Relaxed surfaces of SrSc4Si5O17 (P21/m)

Miller indices refer to the conventional cell with roughly a = 5.3 Å, b = 19.5 Å, c = 6.6 Å, beta = 106.6°. A slab's termination, or an adsorbate's site, needn't be the most stable one. Unless it was free, the lattice is the bulk crystal's, which may come from another functional.

A (100) slab (102 O, 24 Sc, 30 Si and 6 Sr atoms), relaxed in r2SCAN:
162
Lattice="6.5656 0 0 0 19.2556 0 0 0 29.7527" pbc="T T F"
O 4.895 2.49 7.635
O 4.895 7.138 7.635
O 2.116 2.92 7.73
O 2.116 6.708 7.73
O 4.997 10.944 7.838
O 4.997 17.94 7.838
O 1.248 10.783 8.018
O 1.248 18.1 8.018
O 0.941 14.442 8.07
Sc 0.184 2.879 8.245
Sc 0.184 6.749 8.245
Sc 3.159 10.454 8.438
Sc 3.159 18.429 8.438
Si 3.506 2.513 8.457
Si 3.506 7.115 8.457
Si 6.359 10.872 8.737
Si 6.359 18.011 8.737
Sr 5.299 14.442 8.813
O 6.11 4.814 8.946
O 3.281 1.072 9.224
O 3.281 8.555 9.224
Si 1.702 14.442 9.434
O 6.26 0.188 9.597
O 6.26 9.439 9.597
O 2.751 13.162 9.666
O 2.751 15.722 9.666
O 3.796 3.547 9.751
O 3.796 6.081 9.751
O 6.256 12.11 9.793
O 6.256 16.774 9.793
Si 4.801 4.814 9.988
O 0.594 2.548 10.127
O 0.594 7.08 10.127
O 3.441 10.814 10.378
O 3.441 18.069 10.378
O 0.626 14.442 10.693
Si 0.195 1.128 10.816
Si 0.195 8.5 10.816
Sr 1.432 4.814 11.04
Si 3.1 12.269 11.024
Si 3.1 16.615 11.024
Sc 3.529 0.698 11.32
Sc 3.529 8.93 11.32
O 5.327 4.814 11.519
O 1.443 0.507 11.658
O 1.443 9.12 11.658
Sc 6.403 12.735 11.674
Sc 6.403 16.149 11.674
O 5.451 1.387 11.761
O 5.451 8.241 11.761
O 4.342 12.973 11.757
O 4.342 15.91 11.757
O 1.83 12.166 12.043
O 1.83 16.718 12.043
O 3.268 2.449 12.661
O 3.268 7.179 12.661
O 0.75 3.28 12.893
O 0.75 6.347 12.893
O 3.581 10.306 12.937
O 3.581 18.578 12.937
Sc 5.285 3.071 13.034
Sc 5.285 6.557 13.034
O 6.173 11.091 13.015
O 6.173 17.792 13.015
O 6.238 14.442 13.12
Sc 1.544 10.412 13.358
Sc 1.544 18.472 13.358
Si 1.971 2.553 13.648
Si 1.971 7.075 13.648
Sr 3.666 14.442 13.684
Si 4.801 10.853 13.879
Si 4.801 18.03 13.879
O 4.526 4.814 14.03
O 1.653 1.131 14.355
O 1.653 8.497 14.355
Si 0.225 14.442 14.621
O 4.487 12.179 14.751
O 1.203 13.152 14.818
O 1.203 15.731 14.818
O 4.487 16.704 14.751
O 5.061 0 14.876
O 2.354 3.524 14.934
O 2.354 6.103 14.934
O 5.061 9.628 14.876
O 5.636 2.552 15.002
O 5.636 7.076 15.002
Si 3.332 4.814 15.131
O 1.904 10.759 15.398
O 1.904 18.125 15.398
O 5.597 14.442 15.723
Si 5.321 1.225 15.874
Si 5.321 8.402 15.874
Sr 6.457 4.814 16.069
Si 1.586 12.181 16.104
Si 1.586 16.703 16.104
Sc 2.013 0.784 16.395
Sc 2.013 8.844 16.395
O 3.885 4.814 16.633
O 3.949 1.463 16.737
O 3.949 8.164 16.737
Sc 4.838 12.699 16.718
Sc 4.838 16.185 16.718
O 6.541 0.678 16.815
O 6.541 8.95 16.815
O 2.807 12.908 16.859
O 2.807 15.975 16.859
O 0.289 12.077 17.092
O 0.289 16.807 17.092
O 1.727 2.538 17.71
O 1.727 7.09 17.71
O 5.781 3.345 17.996
O 5.781 6.282 17.996
O 4.672 11.015 17.991
O 4.672 17.868 17.991
Sc 3.72 3.107 18.078
Sc 3.72 6.521 18.078
O 2.114 10.135 18.095
O 2.114 18.748 18.095
O 4.795 14.442 18.233
Sc 0.028 10.326 18.433
Sc 0.028 18.557 18.433
Si 0.457 2.641 18.729
Si 0.457 6.987 18.729
Sr 2.125 14.442 18.713
Si 3.362 10.755 18.937
Si 3.362 18.128 18.937
O 2.931 4.814 19.059
O 0.116 1.186 19.375
O 0.116 8.441 19.375
O 2.963 12.176 19.626
O 2.963 16.708 19.626
Si 5.321 14.442 19.765
O 3.866 2.482 19.96
O 3.866 7.146 19.96
O 6.327 13.175 20.001
O 6.327 15.709 20.001
O 0.806 3.534 20.086
O 0.806 6.094 20.086
O 3.863 9.816 20.156
O 3.863 19.067 20.156
Si 1.855 4.814 20.319
O 0.276 10.7 20.528
O 0.276 18.183 20.528
O 4.013 14.442 20.806
Sr 4.824 4.814 20.94
Si 3.764 1.244 21.016
Si 3.764 8.384 21.016
Sc 0.398 0.827 21.315
Sc 0.398 8.801 21.315
Si 0.051 12.141 21.296
Si 0.051 16.742 21.296
Sc 3.373 12.507 21.508
Sc 3.373 16.376 21.508
O 2.309 1.155 21.735
O 2.616 4.814 21.683
O 2.309 8.472 21.735
O 5.125 1.316 21.915
O 5.125 8.312 21.915
O 1.441 12.547 22.023
O 1.441 16.336 22.023
O 5.228 12.117 22.118
O 5.228 16.766 22.118

A (010) slab (68 O, 16 Sc, 20 Si and 4 Sr atoms), relaxed in r2SCAN with the first 64 atoms held:
108
Lattice="6.5656 0 0 3.0086 10.1176 0 0 0 34.6556" pbc="T T F"
O 5.053 1.953 11.917
O 6.557 7.012 11.917
Sc 3.002 1.539 11.963
Sc 4.506 6.598 11.963
O 4.879 4.594 12.375
O 6.383 9.652 12.375
Si 6.268 1.001 12.453
Si 7.772 6.06 12.453
O 1.06 1.891 12.686
O 2.564 6.95 12.686
O 3.204 2.941 13.677
O 4.708 8 13.677
O 5.934 0.145 13.777
Si 4.536 3.875 13.787
O 7.438 5.204 13.777
Si 6.04 8.934 13.787
Sc 1.217 3.247 14.313
Sc 2.721 8.306 14.313
O 5.736 3.089 14.517
O 7.241 8.147 14.517
O 2.675 0.121 14.76
O 4.179 5.18 14.76
Si 1.689 0.32 16.044
Sr 5.111 1.174 16.044
O 1.147 1.84 16.044
O 1.98 4.305 16.044
Si 3.194 5.379 16.044
Sr 6.616 6.233 16.044
O 2.651 6.899 16.044
O 3.484 9.363 16.044
O 2.675 0.121 17.328
O 4.179 5.18 17.328
O 5.736 3.089 17.571
O 7.241 8.147 17.571
Sc 1.217 3.247 17.775
Sc 2.721 8.306 17.775
O 5.934 0.145 18.311
Si 4.536 3.875 18.301
O 7.438 5.204 18.311
Si 6.04 8.934 18.301
O 3.204 2.941 18.411
O 4.708 8 18.411
O 1.06 1.891 19.403
O 2.564 6.95 19.403
Si 6.268 1.001 19.635
Si 7.772 6.06 19.635
O 4.879 4.594 19.713
O 6.383 9.652 19.713
Sc 3.002 1.539 20.125
Sc 4.506 6.598 20.125
O 5.053 1.953 20.171
O 6.557 7.012 20.171
O 0 0 20.858
O 1.504 5.059 20.858
O 3.017 3.105 21.545
O 4.521 8.164 21.545
Sc 5.068 3.52 21.591
Sc 6.572 8.579 21.591
O 3.191 0.465 22.003
O 4.695 5.524 22.003
Si 1.802 4.057 22.08
Si 3.306 9.116 22.08
O 7.01 3.167 22.313
O 8.515 8.226 22.313
O 2.192 1.929 7.911
O 3.812 6.794 7.866
Sc 6.821 1.716 8.354
O 5.533 4.59 8.392
Sc 8.477 6.731 8.394
O 4.844 2.013 8.686
O 1.906 4.846 8.685
Si 5.044 6.107 8.674
O 3.409 9.952 8.678
O 6.373 7.116 8.78
Si 3.311 1.724 9.006
O 8.524 8.132 9.874
O 3.137 0.474 10.016
O 7.054 2.946 9.981
Si 1.712 4.012 10.007
Si 3.275 9.101 10.034
O 3.047 2.993 10.232
O 4.422 5.707 10.181
Sc 5.125 3.755 10.269
O 4.54 8.233 10.542
Sc 6.528 8.569 10.465
O 9.565 10.108 11.243
O 1.56 4.951 11.294
O 4.866 2.146 23.292
Si 3.672 1.052 23.405
Si 5.115 6.244 23.435
O 6.339 7.337 23.363
O 3.604 9.964 23.425
O 1.882 4.93 23.468
Sc 6.871 1.862 24.055
O 3.896 6.956 24.235
O 2.424 1.601 24.27
O 5.758 4.96 24.291
Sc 8.449 7.457 24.303
O 7.226 9.853 24.262
Si 7.343 4.835 24.771
Sr 4.828 9.045 25.348
O 7.557 3.396 25.425
O 7.75 6.126 25.606
O 5.842 1.293 25.723
Si 7.939 10.075 25.798
O 8.854 8.743 25.872
Sr 3.367 2.683 26.096
O 3.624 0.243 26.7
